Relaxed point defects in CuMg2AlTe4 (I-42m)

Each is one defect in a periodic cell, named by the atoms that it adds and removes. Nearby atoms may have rearranged, and its site needn't be the most stable one. Unless it was free, the lattice is the bulk crystal's, which may come from another functional.

Cu in place of one Te atom (Al6Cu7Mg12Te23, charge -1), loosely relaxed in r2SCAN+rVV10:
48
Lattice="3.101 -9.3029 -6.2604 3.101 9.3029 -6.2604 9.3029 -3.101 6.2604" pbc="T T T"
Cu 6.223 -0.043 -12.333
Mg 6.19 -2.979 -9.409
Mg 6.568 2.896 -8.993
Te 7.719 -4.621 -7.753
Te 10.779 -1.481 -7.758
Te 4.448 -1.691 -7.677
Te 4.7 4.609 -7.668
Cu 7.617 1.524 -7.14
Al 5.926 0.12 -6.424
Cu 9.206 -3.013 -6.314
Al 6.203 -6.169 -6.244
Al 12.417 -0.103 -6.198
Al 6.17 6.23 -6.157
Te 7.811 4.463 -5.002
Te 10.815 -4.548 -4.909
Te 7.608 -1.487 -4.92
Te 10.768 1.559 -4.94
Te 7.787 -7.734 -4.831
Te 4.596 -4.722 -4.726
Te 4.407 1.543 -4.716
Te 14.036 -1.518 -4.636
Te 4.817 7.903 -4.604
Mg 9.385 -6.173 -3.195
Mg 6.177 -3.055 -3.181
Mg 9.214 -0.021 -3.226
Mg 6.132 3.083 -3.219
Mg 9.216 6.134 -3.184
Mg 12.374 -3.112 -3.111
Mg 12.346 2.999 -3.127
Mg 2.987 -0.044 -3.007
Mg 6.314 -8.473 -2.561
Te 7.876 -4.531 -1.557
Te 10.852 -1.455 -1.467
Te 7.714 1.568 -1.486
Te 10.805 -7.806 -1.429
Te 4.648 -1.559 -1.399
Te 10.893 4.696 -1.427
Te 1.475 1.549 -1.343
Cu 6.318 -6.35 -0.65
Al 9.352 -3.041 0.017
Cu 6.217 0 -0.015
Cu 12.358 0.072 0.032
Al 9.272 3.146 -0.036
Cu 12.301 -6.332 0.086
Te 10.804 -4.697 1.486
Te 7.729 -1.545 1.464
Te 10.816 1.617 1.453
Mg 9.316 0.002 3.151

Cu in place of one Te atom (Al6Cu7Mg12Te23, charge -3), loosely relaxed in r2SCAN+rVV10:
48
Lattice="3.101 -9.3029 -6.2604 3.101 9.3029 -6.2604 9.3029 -3.101 6.2604" pbc="T T T"
Mg 6.178 -3.023 -9.377
Mg 8.742 0.486 -9.213
Te 7.75 -4.669 -7.752
Te 10.587 -1.376 -7.772
Te 4.803 4.519 -7.799
Te 4.55 -1.645 -7.641
Cu 7.848 1.575 -7.15
Al 6.386 -0.011 -6.411
Cu 9.271 -3.091 -6.286
Cu 3.188 3.14 -6.273
Al 6.187 -6.167 -6.229
Cu 15.414 -3.075 -6.188
Al 12.264 -0.051 -6.156
Al 6.134 6.175 -6.204
Te 10.678 1.672 -4.898
Te 7.688 -7.772 -4.778
Te 4.56 -4.655 -4.82
Te 10.86 -4.615 -4.841
Te 4.595 1.485 -4.826
Te 7.798 4.681 -4.795
Te 4.634 7.824 -4.787
Te 7.696 -1.726 -4.72
Te 14.031 -1.44 -4.704
Mg 9.276 -6.196 -3.156
Mg 9.252 -0.023 -3.223
Mg 6.175 3.058 -3.235
Mg 6.108 -3.192 -3.063
Mg 12.5 -3.094 -3.13
Mg 3.082 0.026 -3.084
Mg 12.384 2.954 -3.124
Mg 9.156 6.333 -3.055
Mg 3.737 -6.534 -2.83
Te 10.919 -1.458 -1.477
Te 7.726 1.544 -1.465
Te 10.847 4.693 -1.481
Te 10.747 -7.789 -1.428
Te 7.856 -4.558 -1.428
Te 4.631 -1.543 -1.391
Te 1.496 1.562 -1.403
Cu 6.106 -5.998 -0.284
Cu 12.268 -6.246 0.015
Al 9.373 -3.002 0.013
Cu 6.176 0.041 0.035
Al 9.302 3.121 -0.028
Te 10.882 1.564 1.414
Te 10.813 -4.657 1.506
Te 7.738 -1.504 1.48
Mg 9.303 0.064 3.157

Cu in place of one Te atom (Al6Cu7Mg12Te23, charge +2, atomic moments summing to 0.4 μB), loosely relaxed in r2SCAN+rVV10:
48
Lattice="3.101 -9.3029 -6.2604 3.101 9.3029 -6.2604 9.3029 -3.101 6.2604" pbc="T T T"
Mg 6.275 -3.233 -9.469
Te 4.673 -1.593 -7.991
Te 4.625 4.692 -7.903
Te 7.838 -4.714 -7.792
Te 10.758 -1.578 -7.71
Al 6.285 -6.218 -6.323
Cu 9.272 -3.214 -6.281
Cu 3.158 3.116 -6.305
Cu 3.352 -2.946 -6.192
Cu 5.507 3.692 -5.715
Al 5.234 -1.119 -5.498
Te 7.805 -1.554 -4.967
Te 10.858 -4.668 -4.873
Te 13.916 -1.646 -4.91
Te 4.625 1.449 -4.868
Te 10.814 1.423 -4.862
Te 7.754 4.587 -4.889
Te 4.619 7.687 -4.95
Te 7.869 -7.65 -4.79
Te 4.893 -4.567 -4.816
Mg 2.828 -5.844 -3.701
Mg 6.567 -9.638 -3.585
Mg 12.311 -3.085 -3.164
Mg 6.426 -3.011 -3.078
Mg 9.235 -0.084 -3.137
Mg 6.231 2.906 -3.105
Mg 9.282 6.184 -3.064
Mg 9.474 -6.196 -3.049
Mg 3.108 0.02 -3.027
Te 10.855 4.631 -1.455
Te 7.917 -4.6 -1.425
Te 4.777 -1.507 -1.427
Te 10.901 -1.499 -1.444
Te 7.775 1.456 -1.408
Te 1.546 1.56 -1.403
Te 10.998 -7.709 -1.323
Al 3.141 -3.076 -0.154
Al 9.326 -9.326 -0.113
Al 9.321 3.058 -0.008
Al 9.403 -3.037 0.064
Cu 6.24 -0.005 0.113
Cu 6.656 -5.872 0.33
Te 10.884 1.482 1.389
Te 10.934 -4.648 1.479
Te 7.754 -1.582 1.521
Mg 9.135 -6.12 2.955
Mg 9.325 0.018 3.149
Cu 9.309 -3.122 6.189

Cu in place of one Te atom (Al6Cu7Mg12Te23, charge -2, atomic moments summing to 0.3 μB), loosely relaxed in r2SCAN+rVV10:
48
Lattice="3.101 -9.3029 -6.2604 3.101 9.3029 -6.2604 9.3029 -3.101 6.2604" pbc="T T T"
Cu 6.195 -0.061 -12.37
Mg 6.185 -2.938 -9.398
Mg 6.611 2.698 -9.094
Te 7.713 -4.618 -7.766
Te 10.706 -1.433 -7.814
Te 4.779 4.547 -7.706
Te 4.473 -1.638 -7.65
Cu 7.645 1.609 -7.075
Al 6.017 0.161 -6.378
Cu 9.215 -3.011 -6.336
Al 6.195 -6.154 -6.238
Al 12.362 -0.106 -6.22
Al 6.17 6.192 -6.135
Te 7.843 4.478 -4.966
Te 10.809 -4.553 -4.902
Te 7.609 -1.55 -4.872
Te 10.809 1.564 -4.882
Te 7.769 -7.731 -4.83
Te 4.569 -4.718 -4.743
Te 13.997 -1.536 -4.708
Te 4.4 1.543 -4.699
Te 4.795 7.916 -4.638
Mg 9.358 -6.182 -3.187
Mg 6.155 -3.105 -3.153
Mg 9.21 -0.019 -3.239
Mg 6.144 3.09 -3.233
Mg 9.182 6.174 -3.166
Mg 12.385 -3.099 -3.115
Mg 12.403 2.957 -3.087
Mg 2.993 -0.049 -2.992
Mg 6.091 -8.447 -2.645
Te 7.888 -4.534 -1.523
Te 10.86 -1.438 -1.464
Te 7.711 1.567 -1.483
Te 10.882 4.682 -1.459
Te 10.797 -7.802 -1.433
Te 4.648 -1.572 -1.385
Te 1.472 1.556 -1.347
Cu 6.402 -6.373 -0.571
Al 9.365 -3.028 0.022
Cu 6.208 0.009 -0.004
Cu 12.394 0.089 0.013
Al 9.272 3.152 -0.039
Cu 12.307 -6.308 0.067
Te 10.837 1.632 1.442
Te 10.805 -4.694 1.497
Te 7.737 -1.532 1.474
Mg 9.325 0.024 3.149

Cu in place of one Mg atom (Al6Cu7Mg11Te24, charge -1), relaxed in r2SCAN+rVV10:
48
Lattice="3.101 -9.3029 -6.2604 3.101 9.3029 -6.2604 9.3029 -3.101 6.2604" pbc="T T T"
Mg 6.204 -3.087 -9.388
Mg 9.27 0.027 -9.365
Cu 6.201 3.097 -9.389
Te 7.67 1.643 -7.814
Te 4.733 4.55 -7.817
Te 7.743 -4.646 -7.681
Te 4.637 -1.57 -7.685
Te 10.853 -1.551 -7.691
Cu 9.301 -3.097 -6.258
Al 6.235 0.043 -6.317
Cu 3.154 3.131 -6.314
Cu 9.259 3.055 -6.315
Al 6.167 6.152 -6.313
Al 6.147 -6.172 -6.206
Cu 3.14 -3.14 -6.211
Cu 15.478 -3.058 -6.213
Al 12.453 -0.035 -6.207
Te 7.753 -7.758 -4.816
Te 10.858 -4.631 -4.809
Te 7.746 -1.55 -4.829
Te 4.646 1.558 -4.831
Te 10.836 1.559 -4.84
Te 7.759 4.63 -4.834
Te 4.653 7.749 -4.836
Te 4.548 -4.739 -4.713
Te 14.058 -1.473 -4.715
Mg 6.157 -3.131 -3.177
Mg 9.303 -6.206 -3.121
Mg 12.464 -3.069 -3.149
Mg 3.105 -0.001 -3.132
Mg 9.309 -0.007 -3.138
Mg 6.187 3.108 -3.132
Mg 12.426 3.051 -3.108
Mg 9.292 6.193 -3.13
Te 7.726 -4.656 -1.45
Te 10.871 -7.741 -1.429
Te 4.663 -1.552 -1.445
Te 10.875 -1.545 -1.444
Te 1.541 1.54 -1.439
Te 7.742 1.542 -1.442
Te 10.88 4.667 -1.434
Al 9.305 -3.109 -0.01
Cu 6.192 -0.001 0.003
Al 9.31 3.108 0.001
Te 10.856 -4.672 1.443
Te 7.748 -1.544 1.442
Te 10.884 1.537 1.423
Mg 9.312 0.01 3.132

Cu in place of one Al atom (Al5Cu7Mg12Te24, charge -2), relaxed in r2SCAN+rVV10:
48
Lattice="3.101 -9.3029 -6.2604 3.101 9.3029 -6.2604 9.3029 -3.101 6.2604" pbc="T T T"
Cu 6.19 -0.002 -12.492
Mg 9.255 0.074 -9.353
Mg 6.135 -3.068 -9.343
Te 7.768 -4.629 -7.703
Te 10.822 -1.568 -7.716
Te 4.666 -1.545 -7.679
Te 7.738 1.535 -7.672
Te 4.652 4.632 -7.707
Al 6.196 -6.172 -6.265
Cu 6.2 -0.009 -6.257
Al 12.38 -0.022 -6.253
Cu 9.278 3.07 -6.304
Cu 9.272 -3.08 -6.207
Cu 3.143 3.077 -6.208
Te 7.762 -7.762 -4.84
Te 10.845 -4.652 -4.832
Te 4.629 -4.627 -4.828
Te 13.946 -1.557 -4.788
Te 7.738 -1.544 -4.843
Te 4.666 1.53 -4.841
Te 10.832 1.549 -4.808
Te 7.755 4.625 -4.81
Te 4.648 7.749 -4.801
Mg 6.271 -3.072 -3.181
Mg 9.275 -0.101 -3.169
Mg 3.144 0.067 -3.165
Mg 6.119 3.054 -3.167
Mg 3.183 -6.242 -3.092
Mg 9.292 -6.195 -3.132
Mg 12.442 -3.184 -3.084
Mg 9.288 6.202 -3.136
Te 4.664 -1.552 -1.459
Te 7.758 1.537 -1.482
Te 10.839 -7.76 -1.439
Te 7.747 -4.659 -1.423
Te 10.9 -1.536 -1.439
Te 1.527 1.536 -1.427
Te 10.862 4.658 -1.444
Cu 12.415 -6.176 -0.063
Al 3.106 -3.105 0.001
Al 9.338 -3.099 -0.018
Cu 6.212 0.004 -0.028
Al 9.29 3.083 -0.001
Te 7.753 -1.545 1.435
Te 10.866 1.539 1.427
Te 10.873 -4.662 1.45
Mg 9.313 -6.217 3.123
Mg 9.311 0.011 3.13

Cu in place of one Al atom (Al5Cu7Mg12Te24, charge -1, atomic moments summing to 0.8 μB), relaxed in r2SCAN+rVV10:
48
Lattice="3.101 -9.3029 -6.2604 3.101 9.3029 -6.2604 9.3029 -3.101 6.2604" pbc="T T T"
Cu 6.194 0.001 -12.498
Mg 6.145 -3.047 -9.362
Te 7.755 -4.622 -7.714
Te 10.823 -1.559 -7.714
Te 4.634 -1.541 -7.678
Te 7.759 1.539 -7.674
Te 4.661 4.616 -7.7
Al 6.194 -6.179 -6.262
Cu 6.21 -0.015 -6.304
Al 12.391 -0.015 -6.252
Al 6.205 6.197 -6.254
Cu 9.26 -3.062 -6.228
Cu 3.149 3.059 -6.211
Te 7.766 -7.758 -4.844
Te 4.629 -4.626 -4.831
Te 10.824 -4.642 -4.839
Te 13.955 -1.558 -4.798
Te 7.73 -1.518 -4.819
Te 4.677 1.494 -4.825
Te 10.838 1.553 -4.812
Te 7.764 4.628 -4.817
Te 4.648 7.759 -4.809
Mg 6.238 -3.082 -3.161
Mg 6.158 3.068 -3.161
Mg 6.17 -9.235 -3.116
Mg 3.179 -6.247 -3.108
Mg 9.285 -6.202 -3.127
Mg 12.431 -3.164 -3.114
Mg 9.304 -0.065 -3.146
Mg 3.118 0.029 -3.138
Mg 12.413 3.077 -3.127
Mg 9.294 6.2 -3.134
Te 7.751 1.531 -1.467
Te 10.845 -7.753 -1.441
Te 7.744 -4.655 -1.432
Te 4.661 -1.552 -1.446
Te 10.898 -1.551 -1.429
Te 1.53 1.539 -1.431
Te 10.869 4.659 -1.44
Cu 6.19 -6.228 -0.041
Cu 12.404 -6.178 -0.049
Al 9.323 -3.106 0
Cu 6.207 -0.003 -0.02
Al 9.294 3.089 -0.017
Te 7.747 -1.543 1.439
Te 10.875 1.53 1.433
Te 10.864 -4.672 1.456
Mg 9.303 0.002 3.135

Mg in place of one Te atom (Al6Cu6Mg13Te23, charge +2), relaxed in r2SCAN+rVV10:
48
Lattice="3.101 -9.3029 -6.2604 3.101 9.3029 -6.2604 9.3029 -3.101 6.2604" pbc="T T T"
Mg 6.157 -3.169 -9.401
Te 4.617 -1.595 -7.751
Te 7.751 -4.638 -7.697
Te 10.763 -1.566 -7.728
Te 4.751 4.55 -7.664
Mg 6.988 2.617 -6.659
Al 6.257 -0.042 -6.424
Al 6.195 -6.208 -6.288
Cu 9.302 -3.138 -6.251
Cu 3.15 3.037 -6.243
Te 10.838 -4.679 -4.851
Te 7.771 -1.562 -4.883
Te 13.844 -1.637 -4.909
Te 7.715 -7.736 -4.777
Te 4.685 -4.608 -4.84
Te 4.672 1.48 -4.826
Te 10.777 1.518 -4.839
Te 4.563 7.763 -4.815
Te 7.682 4.663 -4.745
Mg 2.925 -6.114 -3.479
Mg 6.197 -9.348 -3.201
Mg 6.196 -3.026 -3.151
Mg 12.412 3.037 -3.181
Mg 9.323 -6.205 -3.128
Mg 12.338 -3.145 -3.13
Mg 9.247 -0.053 -3.105
Mg 3.053 -0.015 -3.095
Mg 6.122 3.009 -3.025
Te 7.779 -4.583 -1.488
Te 10.869 -7.738 -1.441
Te 4.683 -1.494 -1.421
Te 10.879 -1.534 -1.437
Te 1.515 1.543 -1.434
Te 7.725 1.497 -1.406
Te 10.906 4.565 -1.443
Al 9.257 -9.29 -0.085
Cu 12.402 -6.204 0
Al 9.333 -3.07 0.032
Al 3.103 -2.99 -0.005
Al 9.308 3.048 0.014
Cu 6.175 0.026 0.07
Cu 6.526 -5.804 0.33
Te 10.871 -4.682 1.448
Te 10.88 1.475 1.412
Te 7.72 -1.555 1.455
Mg 9.295 -0.006 3.119
Mg 6.297 -3.087 3.226
Cu 9.277 -3.109 6.214

Mg in place of one Te atom (Al6Cu6Mg13Te23, charge +4), relaxed in r2SCAN+rVV10:
48
Lattice="3.101 -9.3029 -6.2604 3.101 9.3029 -6.2604 9.3029 -3.101 6.2604" pbc="T T T"
Mg 6.208 -3.225 -9.673
Te 4.586 -1.624 -8.133
Te 10.775 -1.505 -7.837
Te 4.632 4.497 -7.795
Te 7.697 -4.457 -7.737
Al 6.238 -6.106 -6.332
Cu 9.324 -3.032 -6.336
Cu 3.329 -2.842 -6.196
Al 5.198 -1.099 -5.732
Te 10.813 -4.649 -4.99
Te 13.956 -1.575 -5.001
Te 7.736 -1.431 -4.991
Te 4.762 1.434 -5.007
Te 4.61 7.72 -5.041
Te 7.884 -7.582 -4.917
Mg 7.736 1.505 -4.865
Te 7.587 4.548 -4.871
Te 4.885 -4.417 -4.796
Te 10.803 1.384 -4.824
Mg 6.552 -9.564 -3.711
Mg 2.806 -5.762 -3.714
Mg 12.31 -3.046 -3.358
Mg 9.443 -6.149 -3.106
Mg 12.379 3.059 -3.148
Mg 6.442 -3.012 -2.958
Mg 3.118 0.131 -3.032
Mg 5.942 3.149 -3.007
Mg 9.422 -0.226 -2.939
Te 7.731 1.531 -1.66
Te 10.866 4.685 -1.562
Te 4.707 -1.509 -1.474
Te 1.54 1.675 -1.453
Te 10.963 -1.716 -1.378
Te 10.989 -7.608 -1.337
Te 7.842 -4.704 -1.346
Al 9.339 -9.309 -0.207
Al 3.06 -3.126 -0.231
Al 9.314 3.122 -0.154
Cu 6.234 0.054 -0.062
Cu 12.41 -0.068 -0.042
Al 9.334 -3.113 0.119
Cu 6.501 -5.934 0.435
Te 10.787 1.464 1.259
Te 7.707 -1.515 1.424
Te 10.95 -4.633 1.559
Mg 6.162 -3.138 3.047
Mg 9.257 0.076 3.104
Cu 9.32 -3.08 6.088

Mg in place of one Te atom (Al6Cu6Mg13Te23, charge -2), loosely relaxed in r2SCAN+rVV10:
48
Lattice="3.101 -9.3029 -6.2604 3.101 9.3029 -6.2604 9.3029 -3.101 6.2604" pbc="T T T"
Mg 6.148 -3.056 -9.419
Te 7.762 -4.618 -7.788
Te 10.456 -1.232 -7.814
Te 4.996 4.321 -7.791
Te 4.537 -1.628 -7.711
Mg 8.109 1.845 -7.204
Al 6.31 0.014 -6.428
Al 6.214 -6.149 -6.309
Cu 9.256 -3.031 -6.313
Al 12.224 0.032 -6.3
Cu 3.244 3.116 -6.265
Al 6.277 6.045 -6.261
Te 13.823 -1.585 -4.95
Te 4.616 7.632 -4.966
Te 7.743 -7.761 -4.898
Te 4.584 -4.648 -4.898
Te 10.806 -4.628 -4.897
Te 4.616 1.473 -4.776
Te 7.683 -1.684 -4.737
Te 10.906 1.61 -4.65
Te 7.862 4.706 -4.637
Mg 5.62 -8.882 -3.398
Mg 3.52 -6.753 -3.366
Mg 9.247 -6.195 -3.179
Mg 12.39 -3.126 -3.155
Mg 9.265 -0.08 -3.164
Mg 6.182 3.044 -3.176
Mg 6.154 -3.244 -3.092
Mg 3.109 -0.03 -3.076
Mg 12.605 2.948 -2.957
Mg 9.166 6.433 -2.946
Te 10.772 -7.769 -1.481
Te 7.744 1.509 -1.465
Te 10.835 4.639 -1.53
Te 7.845 -4.611 -1.373
Te 4.681 -1.609 -1.414
Te 10.945 -1.476 -1.435
Te 1.521 1.547 -1.437
Cu 12.284 -6.227 -0.03
Al 9.387 -3.035 0.027
Cu 6.221 -0.027 -0.003
Al 9.3 3.102 -0.038
Cu 12.346 6.164 -0.044
Cu 6.483 -5.938 0.297
Te 10.887 1.531 1.375
Te 10.85 -4.689 1.508
Te 7.739 -1.542 1.493
Mg 9.318 0.034 3.117

Mg in place of one Te atom (Al6Cu6Mg13Te23, charge -4), loosely relaxed in r2SCAN+rVV10:
48
Lattice="3.101 -9.3029 -6.2604 3.101 9.3029 -6.2604 9.3029 -3.101 6.2604" pbc="T T T"
Mg 6.25 -3.035 -9.397
Mg 8.735 0.835 -8.755
Te 10.749 -1.315 -7.751
Te 4.726 4.631 -7.828
Te 7.675 -4.779 -7.669
Te 4.561 -1.638 -7.727
Al 7.411 -1.241 -7.482
Cu 8.7 2.98 -6.912
Cu 9.083 -2.881 -6.423
Cu 3.146 3.229 -6.309
Al 6.153 -6.29 -6.19
Cu 15.406 -3.092 -6.22
Mg 7.15 1.125 -6.158
Al 6.052 6.291 -6.195
Al 12.43 -0.047 -6.108
Te 4.585 -4.607 -4.865
Te 10.798 -4.495 -4.91
Te 4.652 1.65 -4.893
Te 10.722 1.674 -4.93
Te 7.731 4.711 -4.84
Te 4.654 7.959 -4.773
Te 7.657 -7.808 -4.652
Te 7.767 -1.579 -4.592
Te 14.202 -1.421 -4.625
Mg 9.297 -6.111 -3.178
Mg 12.546 -3.088 -3.18
Mg 3.174 0.101 -3.171
Mg 6.147 3.133 -3.161
Mg 12.353 3.058 -3.174
Mg 6.145 -3.164 -3.093
Mg 9.384 0.05 -3.111
Mg 9.149 6.333 -3.11
Mg 3.765 -6.32 -2.719
Te 10.803 -7.72 -1.459
Te 10.951 -1.507 -1.45
Te 1.479 1.52 -1.468
Te 10.799 4.71 -1.485
Te 7.697 -4.692 -1.382
Te 4.63 -1.506 -1.424
Te 7.715 1.568 -1.434
Al 9.326 -3.075 -0.057
Cu 12.304 -6.181 -0.041
Al 9.26 3.169 0.013
Cu 6.14 0.055 0.067
Te 7.748 -1.523 1.439
Te 10.857 1.593 1.415
Te 10.845 -4.607 1.488
Mg 9.29 0.058 3.134

Mg in place of one Te atom (Al6Cu6Mg13Te23, charge +3, atomic moments summing to 0.5 μB), relaxed in r2SCAN+rVV10:
48
Lattice="3.101 -9.3029 -6.2604 3.101 9.3029 -6.2604 9.3029 -3.101 6.2604" pbc="T T T"
Mg 6.166 -3.159 -9.578
Te 4.662 -1.541 -7.982
Te 10.763 -1.53 -7.86
Te 4.633 4.536 -7.822
Te 7.694 -4.459 -7.707
Al 6.233 -6.154 -6.353
Cu 9.335 -3.032 -6.318
Cu 3.118 3.109 -6.288
Cu 3.283 -2.94 -6.239
Al 5.04 -1.19 -5.426
Te 10.821 -4.634 -4.96
Te 13.917 -1.601 -5.004
Te 7.798 -1.407 -4.966
Te 4.79 1.565 -4.991
Te 4.594 7.708 -5.032
Te 7.905 -7.606 -4.938
Mg 7.705 1.487 -4.885
Te 7.615 4.574 -4.87
Te 4.866 -4.507 -4.822
Te 10.81 1.402 -4.834
Mg 6.572 -9.591 -3.749
Mg 2.772 -5.781 -3.735
Mg 12.351 -3.101 -3.273
Mg 12.37 3.092 -3.166
Mg 9.419 -6.15 -3.114
Mg 6.402 -2.981 -3.051
Mg 3.194 0.105 -3.13
Mg 9.422 -0.256 -2.97
Mg 5.94 3.182 -3.013
Te 7.754 1.548 -1.671
Te 10.855 4.686 -1.551
Te 4.712 -1.514 -1.463
Te 1.568 1.613 -1.508
Te 10.951 -7.659 -1.388
Te 7.814 -4.669 -1.398
Te 10.991 -1.673 -1.358
Al 9.31 -9.325 -0.22
Al 3.067 -3.121 -0.224
Cu 6.259 0.052 -0.086
Al 9.3 3.127 -0.134
Al 9.343 -3.115 0.078
Cu 6.515 -5.916 0.416
Te 10.8 1.51 1.293
Te 7.731 -1.51 1.398
Te 10.932 -4.653 1.508
Mg 6.194 -3.123 3.031
Mg 9.279 0.055 3.091
Cu 9.322 -3.073 6.086

Mg in place of one Te atom (Al6Cu6Mg13Te23, charge -1, atomic moments summing to 0.3 μB), loosely relaxed in r2SCAN+rVV10:
48
Lattice="3.101 -9.3029 -6.2604 3.101 9.3029 -6.2604 9.3029 -3.101 6.2604" pbc="T T T"
Mg 6.152 -3.055 -9.41
Te 7.772 -4.6 -7.777
Te 10.55 -1.302 -7.838
Te 4.908 4.363 -7.803
Te 4.641 -1.534 -7.691
Mg 8.061 1.84 -7.141
Al 6.224 -6.145 -6.324
Cu 9.284 -3.029 -6.319
Al 12.301 0.008 -6.347
Cu 3.203 3.104 -6.275
Al 6.212 6.096 -6.295
Al 6.3 0.056 -6.225
Te 7.772 -7.747 -4.921
Te 4.595 -4.636 -4.918
Te 10.833 -4.614 -4.897
Te 13.848 -1.578 -4.916
Te 4.616 7.686 -4.922
Te 7.699 -1.719 -4.719
Te 4.532 1.479 -4.727
Te 10.847 1.517 -4.729
Te 7.763 4.644 -4.716
Mg 5.738 -8.868 -3.366
Mg 3.514 -6.673 -3.356
Mg 9.294 -6.202 -3.206
Mg 6.126 -3.236 -3.095
Mg 12.401 -3.128 -3.138
Mg 9.247 -0.122 -3.127
Mg 6.136 3.019 -3.141
Mg 3.042 -0.056 -3.048
Mg 12.517 2.947 -3.036
Mg 9.182 6.334 -3.035
Te 10.823 -7.738 -1.486
Te 7.751 1.515 -1.471
Te 10.842 4.636 -1.53
Te 7.845 -4.625 -1.424
Te 4.668 -1.6 -1.421
Te 10.915 -1.523 -1.418
Te 1.504 1.554 -1.421
Cu 12.361 -6.166 -0.066
Al 9.365 -3.068 0.043
Cu 6.229 -0.029 -0.026
Al 9.305 3.099 -0.035
Cu 12.339 6.168 -0.028
Cu 6.55 -5.876 0.342
Te 10.889 1.539 1.382
Te 10.844 -4.718 1.483
Te 7.732 -1.55 1.471
Mg 9.322 0.021 3.106

Mg in place of one Te atom (Al6Cu6Mg13Te23, charge -3, atomic moments summing to 0.3 μB), relaxed in r2SCAN+rVV10:
48
Lattice="3.101 -9.3029 -6.2604 3.101 9.3029 -6.2604 9.3029 -3.101 6.2604" pbc="T T T"
Mg 6.28 -3.056 -9.386
Mg 8.825 0.876 -8.619
Te 4.736 4.615 -7.78
Te 4.594 -1.615 -7.742
Te 10.762 -1.31 -7.708
Te 7.669 -4.781 -7.632
Al 7.407 -1.251 -7.465
Cu 9.064 -2.88 -6.42
Cu 3.139 3.214 -6.261
Al 6.127 -6.318 -6.191
Cu 15.408 -3.11 -6.226
Al 12.469 -0.02 -6.15
Mg 7.106 1.204 -6.249
Al 6.088 6.292 -6.231
Te 4.577 -4.616 -4.88
Te 10.771 -4.526 -4.924
Te 4.68 1.657 -4.87
Te 7.718 4.707 -4.861
Te 10.837 1.598 -4.847
Te 4.649 7.9 -4.808
Te 14.125 -1.456 -4.663
Te 7.582 -7.843 -4.617
Te 7.743 -1.523 -4.624
Mg 9.263 -6.135 -3.201
Mg 12.476 -3.124 -3.187
Mg 3.194 0.1 -3.159
Mg 6.167 -3.187 -3.118
Mg 9.406 0.019 -3.086
Mg 6.157 3.146 -3.129
Mg 12.4 3.081 -3.125
Mg 9.166 6.329 -3.117
Mg 3.682 -6.271 -2.801
Te 10.809 -7.705 -1.465
Te 1.467 1.491 -1.467
Te 10.783 4.697 -1.493
Te 7.733 -4.674 -1.384
Te 4.658 -1.528 -1.437
Te 10.96 -1.529 -1.415
Te 7.714 1.547 -1.434
Cu 5.505 -6.162 -0.833
Cu 12.33 -6.163 -0.058
Al 9.33 -3.065 -0.008
Al 9.253 3.151 0.013
Cu 6.105 0.076 0.07
Te 10.858 1.601 1.42
Te 10.875 -4.607 1.497
Te 7.739 -1.502 1.454
Mg 9.312 0.066 3.132

Mg in place of one Cu atom (Al6Cu5Mg13Te24, charge +1), relaxed in r2SCAN+rVV10:
48
Lattice="3.101 -9.3029 -6.2604 3.101 9.3029 -6.2604 9.3029 -3.101 6.2604" pbc="T T T"
Mg 6.166 -3.143 -9.342
Te 7.795 -4.631 -7.695
Te 4.641 -1.562 -7.694
Te 10.848 -1.573 -7.688
Te 7.766 1.561 -7.702
Te 4.62 4.638 -7.693
Cu 3.102 -3.095 -6.258
Al 6.21 -0.001 -6.262
Al 6.26 -6.157 -6.222
Cu 9.302 -3.092 -6.249
Te 7.776 -7.77 -4.815
Te 4.645 -4.634 -4.825
Te 10.835 -4.645 -4.823
Te 7.763 -1.561 -4.824
Te 4.65 1.561 -4.836
Te 10.813 1.562 -4.833
Te 7.763 4.612 -4.832
Te 13.876 -1.475 -4.726
Te 4.73 7.672 -4.73
Mg 3.148 -0.041 -3.178
Mg 6.244 -9.272 -3.088
Mg 3.139 -6.159 -3.089
Mg 9.302 -6.198 -3.119
Mg 6.213 -3.098 -3.134
Mg 12.356 -3.139 -3.083
Mg 9.299 -0.013 -3.131
Mg 6.197 3.089 -3.134
Te 1.641 1.632 -1.533
Te 10.77 4.568 -1.54
Te 10.874 -7.736 -1.433
Te 7.736 -4.665 -1.443
Te 4.667 -1.547 -1.437
Te 10.854 -1.536 -1.43
Te 7.715 1.509 -1.45
Al 9.263 -9.26 -0.029
Cu 6.202 -6.199 -0.013
Al 3.137 -3.15 -0.034
Al 9.293 -3.104 -0.009
Cu 6.197 -0.015 0.007
Cu 12.396 -0.015 0.005
Al 9.243 3.052 0.015
Te 10.859 -4.66 1.429
Te 7.742 -1.546 1.438
Te 10.864 1.547 1.424
Mg 9.332 -6.247 3.072
Mg 6.155 -3.073 3.079
Mg 9.269 0.037 3.087
Mg 9.302 -3.101 6.255
